Relaxed structures: Fm-3m Al(110) on Pm-3m Ti3InN(110)

9 cells of Al(110) on 4 of Ti3InN(110), with [1-1-4] along [001]; the film is strained by −1.0% and −1.0% in the plane and +1.1% along its normal. The learned potential PET-MAD placed the film on the substrate, for up to three pairs of terminations. DFT then relaxed up to 6 Å on each side of the interface, with the rest of the substrate held and the rest of the film rigid, and the same atoms of each slab alone.

The interface (Al81In16N16Ti48), relaxed in r2SCAN+rVV10:
161
Lattice="8.3571 0 0 0 11.8187 0 0 0 38.4" pbc="T T F"
Ti 4.176 2.954 7.522
Ti 8.355 2.954 7.522
Ti 4.176 8.863 7.522
Ti 8.355 8.863 7.522
In 0 0.007 7.657
In 4.179 0.007 7.657
In 0 5.917 7.657
In 4.179 5.917 7.657
N 2.099 2.957 7.767
N 6.278 2.957 7.767
N 2.099 8.866 7.767
N 6.278 8.866 7.767
Ti 2.087 1.424 8.991
Ti 6.265 1.424 8.991
Ti 2.09 4.491 8.992
Ti 6.269 4.491 8.992
Ti 2.087 7.334 8.991
Ti 6.265 7.334 8.991
Ti 2.09 10.4 8.992
Ti 6.269 10.4 8.992
N 2.083 0.003 10.529
N 6.262 0.003 10.529
In 0.002 2.955 10.539
In 4.18 2.955 10.539
N 2.083 5.912 10.529
Ti 4.171 5.906 10.514
N 6.262 5.912 10.529
Ti 8.35 5.906 10.514
In 0.002 8.865 10.539
In 4.18 8.865 10.539
Ti 4.171 11.815 10.514
Ti 8.35 11.815 10.514
Ti 2.091 1.466 12.011
Ti 6.27 1.466 12.011
Ti 2.09 4.443 12.007
Ti 6.268 4.443 12.007
Ti 2.091 7.375 12.011
Ti 6.27 7.375 12.011
Ti 2.09 10.352 12.007
Ti 6.268 10.352 12.007
Ti 4.173 2.949 13.438
Ti 0.015 2.972 13.442
In 0.017 0.009 13.516
In 4.184 0.002 13.521
N 2.095 2.929 13.487
N 6.271 2.93 13.457
In 0.009 5.929 13.464
In 4.163 5.932 13.455
Ti 0.007 8.879 13.479
N 2.089 8.893 13.498
Ti 4.17 8.896 13.504
N 6.265 8.903 13.471
Ti 2.088 4.447 14.91
Ti 6.251 4.439 14.856
Ti 6.269 7.453 14.924
Ti 2.101 1.449 15.023
Ti 6.306 1.501 14.992
Ti 2.072 7.445 14.989
Ti 2.075 10.366 15.028
Ti 6.313 10.368 14.983
In 0.041 2.935 16.347
In 4.152 2.917 16.341
N 6.252 5.926 16.289
N 2.067 5.927 16.418
Ti 4.14 5.9 16.364
Ti 8.35 5.889 16.393
In 4.174 8.842 16.484
In 0.017 8.856 16.493
Ti 4.228 11.765 16.512
N 6.325 11.811 16.475
Ti 0.071 11.815 16.571
N 2.151 11.771 16.578
Ti 6.304 4.343 17.649
Ti 2.006 4.447 17.907
Ti 6.266 7.279 17.877
Ti 6.238 1.364 18.027
Ti 6.303 10.307 17.987
Ti 2.006 7.265 18.087
Ti 2.388 1.208 18.208
Ti 2.157 10.273 18.162
Al 0.19 2.492 19.024
Al 4.146 3.162 19.009
Al 4.282 5.883 19.032
Al 8.037 5.738 19.242
Al 4.297 8.84 19.333
Al 0.025 11.553 19.296
Al 8.119 8.641 19.374
Al 4.504 11.694 19.44
Al 6.413 3.493 20.131
Al 2.043 5.832 20.45
Al 5.939 7.252 20.732
Al 1.994 8.605 20.703
Al 6.38 10.155 20.826
Al 2.319 11.409 20.797
Al 7.115 1.104 21.1
Al 3.461 2.048 21.213
Al 0.351 3.89 21.24
Al 4.503 4.812 21.403
Al 7.905 8.185 22.322
Al 4.158 9.324 22.272
Al 4.922 0.12 22.429
Al 0.265 10.815 22.391
Al 1.206 1.568 22.53
Al 6.953 5.502 22.5
Al 3.179 6.864 22.627
Al 5.883 2.842 22.679
Al 2.345 4.193 22.756
Al 5.51 7.484 23.942
Al 6.403 10.061 23.928
Al 2.663 11.362 23.928
Al 7.309 0.88 23.998
Al 3.599 2.133 24.043
Al 8.257 3.551 24.024
Al 0.824 6.191 24.016
Al 1.734 8.809 23.95
Al 4.597 4.86 24.1
Al 5.007 0.236 25.445
Al 1.293 1.549 25.445
Al 5.936 2.862 25.445
Al 2.221 4.176 25.445
Al 6.864 5.489 25.445
Al 3.15 6.802 25.445
Al 7.793 8.115 25.445
Al 4.079 9.428 25.445
Al 0.364 10.742 25.445
Al 7.328 0.891 26.894
Al 3.614 2.205 26.894
Al 8.257 3.518 26.894
Al 4.542 4.831 26.894
Al 0.828 6.144 26.894
Al 5.471 7.457 26.894
Al 1.757 8.77 26.894
Al 6.399 10.084 26.894
Al 2.685 11.397 26.894
Al 5.008 0.233 28.281
Al 1.294 1.546 28.281
Al 5.937 2.859 28.281
Al 2.223 4.172 28.281
Al 6.866 5.485 28.281
Al 3.151 6.799 28.281
Al 7.794 8.112 28.281
Al 4.08 9.425 28.281
Al 0.366 10.738 28.281
Al 7.328 0.883 29.757
Al 3.614 2.196 29.757
Al 8.257 3.51 29.757
Al 4.543 4.823 29.757
Al 0.828 6.136 29.757
Al 5.471 7.449 29.757
Al 1.757 8.762 29.757
Al 6.4 10.076 29.757
Al 2.685 11.389 29.757
Al 5.006 0.226 31.1
Al 1.292 1.539 31.1
Al 5.935 2.852 31.1
Al 2.22 4.165 31.1
Al 6.863 5.478 31.1
Al 3.149 6.791 31.1
Al 7.792 8.105 31.1
Al 4.077 9.418 31.1
Al 0.363 10.731 31.1

The strained slab of Fm-3m Al(110) alone (Al81), relaxed in r2SCAN+rVV10:
81
Lattice="8.3571 0 0 0 11.8187 0 0 0 25.6" pbc="T T F"
Al 5.033 0.232 7.128
Al 1.319 1.546 7.129
Al 5.963 2.859 7.129
Al 2.247 4.173 7.129
Al 6.891 5.485 7.129
Al 3.176 6.799 7.129
Al 7.82 8.111 7.129
Al 4.104 9.425 7.129
Al 0.391 10.738 7.129
Al 7.354 0.89 8.514
Al 3.641 2.203 8.513
Al 8.283 3.516 8.515
Al 4.569 4.829 8.513
Al 0.855 6.143 8.515
Al 5.498 7.455 8.513
Al 1.783 8.769 8.514
Al 6.426 10.082 8.514
Al 2.712 11.395 8.514
Al 5.033 0.234 9.957
Al 1.319 1.547 9.957
Al 5.962 2.86 9.957
Al 2.247 4.173 9.957
Al 6.89 5.487 9.958
Al 3.176 6.8 9.957
Al 7.819 8.113 9.957
Al 4.104 9.426 9.957
Al 0.39 10.739 9.957
Al 7.355 0.893 11.363
Al 3.641 2.206 11.363
Al 8.283 3.519 11.363
Al 4.569 4.833 11.363
Al 0.855 6.146 11.363
Al 5.498 7.459 11.363
Al 1.784 8.772 11.363
Al 6.426 10.085 11.363
Al 2.712 11.399 11.363
Al 5.034 0.239 12.792
Al 1.32 1.552 12.792
Al 5.963 2.865 12.792
Al 2.248 4.179 12.792
Al 6.891 5.492 12.792
Al 3.177 6.805 12.792
Al 7.82 8.118 12.792
Al 4.106 9.431 12.792
Al 0.391 10.745 12.792
Al 7.355 0.894 14.242
Al 3.641 2.208 14.242
Al 8.283 3.521 14.242
Al 4.569 4.834 14.242
Al 0.855 6.147 14.242
Al 5.498 7.46 14.242
Al 1.783 8.774 14.242
Al 6.426 10.087 14.242
Al 2.712 11.4 14.242
Al 5.035 0.236 15.629
Al 1.321 1.549 15.629
Al 5.964 2.862 15.629
Al 2.249 4.175 15.629
Al 6.892 5.489 15.629
Al 3.178 6.802 15.629
Al 7.821 8.115 15.629
Al 4.107 9.428 15.629
Al 0.392 10.741 15.629
Al 7.355 0.886 17.104
Al 3.641 2.2 17.104
Al 8.284 3.513 17.104
Al 4.569 4.826 17.104
Al 0.855 6.139 17.104
Al 5.498 7.452 17.104
Al 1.784 8.766 17.104
Al 6.426 10.079 17.104
Al 2.712 11.392 17.104
Al 5.033 0.229 18.447
Al 1.319 1.542 18.447
Al 5.961 2.855 18.447
Al 2.247 4.168 18.447
Al 6.89 5.481 18.447
Al 3.176 6.795 18.447
Al 7.819 8.108 18.447
Al 4.104 9.421 18.447
Al 0.39 10.734 18.447

The interface (Al81In16N16Ti48), relaxed in r2SCAN+rVV10:
161
Lattice="8.3571 0 0 0 11.8187 0 0 0 38.4" pbc="T T F"
Ti 2.086 1.405 7.204
Ti 6.264 1.405 7.204
Ti 2.086 7.315 7.204
Ti 6.264 7.315 7.204
In 4.177 2.868 8.327
In 8.356 2.868 8.327
N 2.086 5.819 8.332
N 6.264 5.819 8.332
In 4.177 8.777 8.327
In 8.356 8.777 8.327
N 2.086 11.729 8.332
N 6.264 11.729 8.332
Ti 4.176 5.785 8.367
Ti 8.354 5.785 8.367
Ti 4.176 11.694 8.367
Ti 8.354 11.694 8.367
Ti 2.087 4.335 9.691
Ti 6.265 4.335 9.691
Ti 2.087 10.244 9.691
Ti 6.265 10.244 9.691
Ti 2.09 1.423 9.88
Ti 6.269 1.423 9.88
Ti 2.09 7.332 9.88
Ti 6.269 7.332 9.88
Ti 4.174 2.927 11.278
Ti 8.353 2.927 11.278
N 2.086 2.97 11.282
N 6.264 2.97 11.282
In 4.178 5.87 11.286
In 8.356 5.87 11.286
Ti 4.174 8.836 11.278
Ti 8.353 8.836 11.278
N 2.086 8.879 11.282
N 6.264 8.879 11.282
In 4.178 11.78 11.286
In 8.356 11.78 11.286
Ti 2.089 1.477 12.74
Ti 6.268 1.477 12.74
Ti 2.089 4.432 12.74
Ti 6.268 4.432 12.74
Ti 2.089 7.387 12.74
Ti 6.268 7.387 12.74
Ti 2.089 10.341 12.74
Ti 6.268 10.341 12.74
Ti 4.199 0.002 14.167
In 4.147 2.924 14.25
N 2.057 5.895 14.237
Ti 4.153 5.911 14.212
N 6.241 5.902 14.239
Ti 8.327 5.883 14.192
In 0.026 8.81 14.231
In 4.199 8.845 14.232
Ti 0.023 11.798 14.189
N 2.103 11.817 14.243
N 6.298 11.803 14.231
In 8.327 2.916 14.255
Ti 2.045 10.272 15.65
Ti 1.991 4.354 15.654
Ti 6.225 4.376 15.67
Ti 6.438 10.273 15.655
Ti 1.95 1.362 15.839
Ti 6.382 1.353 15.817
Ti 2.002 7.259 15.822
Ti 6.361 7.312 15.795
In 4.25 11.627 16.894
N 6.122 2.875 17.115
In 4.121 5.805 17.089
Ti 4.323 8.652 17.098
N 2.202 8.795 17.115
Ti 3.995 2.688 17.182
N 1.917 2.912 17.19
In 8.22 5.79 17.235
N 6.4 8.814 17.192
In 0.073 11.704 17.388
Ti 8.204 2.838 17.533
Ti 0.117 8.736 17.462
Ti 2.017 4.436 18.498
Ti 5.697 4.09 18.632
Ti 2.678 10.073 18.588
Ti 6.237 10.223 18.587
Al 4.433 0.479 19.383
Al 6.825 1.708 19.838
Al 0.288 7.078 19.763
Al 1.755 0.549 19.859
Al 7.957 4.411 19.873
Al 3.91 5.925 19.916
Al 4.644 8.506 19.923
Al 0.462 9.891 19.873
Al 3.508 2.916 20.001
Al 6.296 6.393 21.067
Al 2.422 7.962 21.235
Al 0.867 2.56 21.263
Al 1.746 5.199 21.256
Al 6.845 9.117 21.304
Al 3.425 10.547 21.346
Al 5.493 3.845 21.424
Al 7.934 11.739 21.497
Al 4.454 1.257 21.79
Al 0.165 7.17 22.643
Al 2.012 0.589 22.836
Al 6.794 1.929 22.845
Al 3.022 3.262 22.839
Al 7.743 4.519 22.751
Al 3.947 5.857 22.772
Al 4.748 8.458 22.807
Al 1.069 9.794 22.777
Al 5.731 11.045 22.936
Al 1.608 5.212 24.223
Al 6.246 6.493 24.192
Al 2.469 7.81 24.209
Al 7.15 9.089 24.226
Al 0.691 2.572 24.253
Al 5.335 3.889 24.262
Al 3.397 10.423 24.266
Al 8.089 11.746 24.286
Al 4.373 1.263 24.373
Al 2.054 0.591 25.67
Al 6.697 1.904 25.67
Al 2.982 3.217 25.67
Al 7.625 4.53 25.67
Al 3.911 5.844 25.67
Al 0.197 7.157 25.67
Al 4.84 8.47 25.67
Al 1.125 9.783 25.67
Al 5.768 11.096 25.67
Al 4.375 1.246 27.119
Al 0.66 2.559 27.119
Al 5.303 3.872 27.119
Al 1.589 5.186 27.119
Al 6.232 6.499 27.119
Al 2.518 7.812 27.119
Al 7.16 9.125 27.119
Al 3.446 10.438 27.119
Al 8.089 11.752 27.119
Al 2.055 0.587 28.506
Al 6.698 1.901 28.506
Al 2.984 3.214 28.506
Al 7.626 4.527 28.506
Al 3.912 5.84 28.506
Al 0.198 7.153 28.506
Al 4.841 8.467 28.506
Al 1.126 9.78 28.506
Al 5.769 11.093 28.506
Al 4.375 1.238 29.982
Al 0.661 2.551 29.982
Al 5.303 3.864 29.982
Al 1.589 5.178 29.982
Al 6.232 6.491 29.982
Al 2.518 7.804 29.982
Al 7.16 9.117 29.982
Al 3.446 10.43 29.982
Al 8.089 11.743 29.982
Al 2.053 0.58 31.325
Al 6.695 1.893 31.325
Al 2.981 3.207 31.325
Al 7.624 4.52 31.325
Al 3.91 5.833 31.325
Al 0.196 7.146 31.325
Al 4.838 8.459 31.325
Al 1.124 9.773 31.325
Al 5.767 11.086 31.325
